Relaxed structures: R-3c CaCO3(10-11) on Pnna BiNbO4(100)

2 cells of CaCO3(10-11) on 1 of BiNbO4(100), with [1-210] along [001]; the film is strained by +1.0% and −0.5% in the plane and +0.3% along its normal. The learned potential PET-MAD placed the film on the substrate, for up to three pairs of terminations. DFT then relaxed up to 6 Å on each side of the interface, with the rest of the substrate held and the rest of the film rigid, and the same atoms of each slab alone.

The interface (14 Bi, 18 C, 18 Ca, 14 Nb and 110 O atoms), relaxed in r2SCAN+rVV10:
174
Lattice="4.9798 0 0 0 11.6724 0 0 0 53.76" pbc="T T F"
O 2.989 4.325 7.42
O 4.589 1.905 7.656
O 2.463 9.201 7.836
Bi 1.258 6.071 8.224
O 4.842 7.672 8.243
Bi 0.837 0.422 8.482
Nb 3.683 3.263 8.631
Nb 3.575 8.788 9.107
O 2.262 2.027 9.238
O 0.203 4.338 9.331
O 4.408 10.631 9.421
O 2.593 6.926 9.626
O 0.117 1.4 10.343
O 2.665 4.231 10.332
O 2.442 9.409 10.756
Nb 1.329 2.947 10.935
O 4.812 8.131 10.925
Bi 3.637 5.935 11.354
Bi 3.807 11.588 11.404
Nb 1.197 8.729 11.977
O 2.434 2.102 12.121
O 0.058 3.665 12.064
O 0.452 10.559 12.33
O 2.009 6.948 12.356
O 4.563 1.154 13.312
O 2.907 4.682 13.312
O 0.025 8.084 13.642
O 2.465 9.424 13.642
Nb 3.735 2.918 13.702
Bi 1.121 0 14.263
Bi 1.369 5.836 14.263
Nb 3.735 8.754 14.824
O 2.465 2.248 14.884
O 0.025 3.588 14.884
O 2.907 6.99 15.213
O 4.563 10.518 15.213
O 0.417 1.154 16.152
O 2.073 4.682 16.152
Nb 1.245 2.918 16.542
O 4.955 8.084 16.482
O 2.515 9.424 16.482
Bi 3.859 0 17.103
Bi 3.611 5.836 17.103
O 2.515 2.248 17.724
O 4.955 3.588 17.724
Nb 1.245 8.754 17.664
O 2.073 6.99 18.054
O 0.417 10.518 18.054
O 4.563 1.154 18.992
O 2.907 4.682 18.992
O 0.025 8.084 19.322
O 2.465 9.424 19.322
Nb 3.735 2.918 19.382
Bi 1.121 0 19.943
Bi 1.369 5.836 19.943
Nb 3.735 8.754 20.504
O 2.465 2.248 20.564
O 0.025 3.588 20.564
O 2.907 6.99 20.894
O 4.563 10.518 20.894
O 0.433 1.124 21.859
O 2.019 4.739 21.878
O 0.074 7.995 22.088
Nb 1.205 2.938 22.185
O 2.498 9.465 22.156
Bi 3.822 11.654 22.783
Bi 3.612 5.857 22.853
O 4.91 3.591 23.329
Nb 1.25 8.716 23.332
O 2.488 2.265 23.39
O 0.173 10.314 23.84
O 2.476 7.312 23.983
O 4.474 1.017 24.693
O 2.8 4.683 24.68
O 0.048 7.622 24.777
Nb 3.669 2.794 24.954
O 2.257 9.639 25.041
Nb 3.642 8.466 25.721
Bi 1.269 5.462 25.879
Bi 0.881 11.317 25.853
O 0.058 3.647 26.032
O 2.65 2.378 26.358
O 4.616 9.792 26.62
O 3.087 7.311 27
O 2.257 4.766 27.8
O 4.624 0.72 27.927
Ca 4.022 3.105 28.026
O 2.569 11.475 28.149
O 0.196 5.117 28.582
C 3.749 11.643 28.575
C 1.455 5.048 28.798
Ca 3.686 6.849 29.372
O 0.612 7.985 29.684
O 4.132 11.169 29.71
Ca 1.157 0.682 29.759
O 2.706 2.383 29.806
O 1.987 5.264 29.922
O 4.816 2.678 30.436
C 3.552 2.655 30.737
C 1.267 8.348 30.702
O 2.562 8.376 30.672
O 4.326 5.843 31.689
Ca 3.745 10.023 31.734
O 1.94 11.54 31.738
Ca 1.112 4.325 31.826
O 0.675 8.715 31.801
O 3.146 2.945 31.909
O 4.95 0.191 32.721
C 1.253 0.131 32.794
O 2.41 5.966 32.839
C 3.697 6 32.794
O 0.553 3.331 33.821
O 3.043 9.167 33.821
O 1.865 0.351 33.898
Ca 3.699 1.841 33.859
O 4.354 6.187 33.898
Ca 1.209 7.677 33.859
C 1.202 3.576 34.911
O 2.492 3.574 34.912
O 0.002 9.41 34.912
C 3.692 9.412 34.911
O 4.354 0.957 35.926
O 1.864 6.793 35.926
O 0.556 3.819 36
Ca 3.699 5.306 35.964
O 3.046 9.655 36
Ca 1.209 11.142 35.964
O 2.415 1.202 37.019
C 3.707 1.197 37.019
C 1.217 7.033 37.019
O 4.905 7.039 37.019
O 3.043 4.427 38.03
O 0.553 10.263 38.03
O 4.354 1.447 38.108
Ca 1.209 2.936 38.069
O 1.865 7.283 38.108
Ca 3.699 8.773 38.069
O 0.002 4.67 39.121
C 3.692 4.671 39.121
C 1.202 10.508 39.121
O 2.492 10.506 39.121
O 1.864 2.053 40.135
O 4.354 7.889 40.135
Ca 3.699 0.565 40.173
O 3.046 4.915 40.209
Ca 1.209 6.401 40.173
O 0.556 10.751 40.209
C 1.227 2.294 41.225
O 4.925 2.296 41.245
C 3.718 8.126 41.225
O 2.434 8.077 41.261
O 0.707 5.262 42.058
O 3.056 11.286 42.24
O 1.884 2.532 42.307
Ca 3.69 4.014 42.314
O 4.379 8.387 42.294
Ca 1.231 9.848 42.331
C 1.099 5.619 43.214
O 0.023 11.576 43.275
C 3.706 11.646 43.303
O 2.346 5.602 43.524
O 0.231 5.919 44.096
O 3.109 0.405 44.334
Ca 1.177 1.588 44.294
Ca 3.585 7.558 44.324
O 1.659 8.825 44.388
O 4.43 3.201 44.566
C 1.203 8.195 45.432
O 2.368 3.244 45.454
C 3.609 3.638 45.457
O 0.026 8.347 45.842
Ca 1.247 5.205 46.012
O 2.001 7.334 45.999
O 3.975 4.504 46.33

The strained slab of R-3c CaCO3(10-11) alone (18 C, 18 Ca and 54 O atoms), relaxed in r2SCAN+rVV10:
90
Lattice="4.9798 0 0 0 11.6724 0 0 0 32" pbc="T T F"
O 1.44 3.65 6.715
O 4.477 0.884 7.015
Ca 3.736 3.02 6.994
O 2.514 11.509 7.183
C 3.692 0.009 7.586
C 1.113 4.547 7.571
O 4.865 4.959 7.596
O 1.966 4.987 8.437
O 4.164 11.056 8.629
Ca 1.088 0.676 8.681
Ca 3.656 6.627 8.714
O 0.632 7.779 8.699
O 2.735 2.285 8.912
O 4.848 2.636 9.491
C 1.221 8.24 9.716
O 2.517 8.323 9.741
C 3.595 2.614 9.799
Ca 1.2 4.222 10.707
O 4.373 5.697 10.703
Ca 3.721 10.052 10.685
O 1.894 11.526 10.71
O 0.567 8.62 10.773
O 3.192 2.977 10.956
O 4.928 0.165 11.741
C 1.235 0.116 11.781
O 2.432 5.94 11.764
C 3.718 5.939 11.788
Ca 3.7 1.834 12.838
O 0.554 3.325 12.8
Ca 1.211 7.671 12.838
O 3.044 9.161 12.8
O 1.866 0.345 12.877
O 4.356 6.181 12.877
C 1.204 3.569 13.89
O 2.493 3.568 13.891
O 0.003 9.404 13.891
C 3.694 9.406 13.89
O 4.356 0.951 14.905
Ca 3.7 5.299 14.943
O 1.866 6.787 14.905
Ca 1.21 11.135 14.943
O 0.557 3.813 14.979
O 3.047 9.649 14.979
O 2.416 1.196 15.998
C 3.709 1.191 15.998
C 1.219 7.027 15.998
O 4.906 7.032 15.998
Ca 1.211 2.93 17.048
O 3.044 4.42 17.009
Ca 3.7 8.766 17.048
O 0.554 10.256 17.009
O 4.356 1.44 17.087
O 1.866 7.277 17.087
O 0.003 4.663 18.101
C 3.694 4.665 18.1
C 1.204 10.501 18.1
O 2.493 10.499 18.101
O 1.866 2.046 19.114
O 4.356 7.883 19.114
Ca 3.7 0.558 19.152
O 3.047 4.908 19.188
Ca 1.21 6.395 19.152
O 0.557 10.744 19.188
C 1.229 2.288 20.204
O 4.927 2.29 20.225
O 2.436 8.071 20.24
C 3.72 8.119 20.204
O 0.709 5.255 21.037
O 3.058 11.279 21.219
O 1.886 2.526 21.286
Ca 3.691 4.008 21.293
O 4.38 8.381 21.273
Ca 1.232 9.842 21.31
C 1.101 5.612 22.194
O 0.025 11.57 22.255
C 3.707 11.64 22.282
O 2.348 5.596 22.503
O 0.232 5.913 23.075
O 3.111 0.398 23.313
Ca 1.178 1.582 23.273
Ca 3.587 7.552 23.303
O 1.661 8.819 23.367
O 4.431 3.194 23.545
O 2.369 3.238 24.434
C 3.611 3.631 24.436
C 1.205 8.188 24.412
O 0.028 8.341 24.822
Ca 1.248 5.198 24.991
O 2.002 7.327 24.979
O 3.976 4.497 25.309
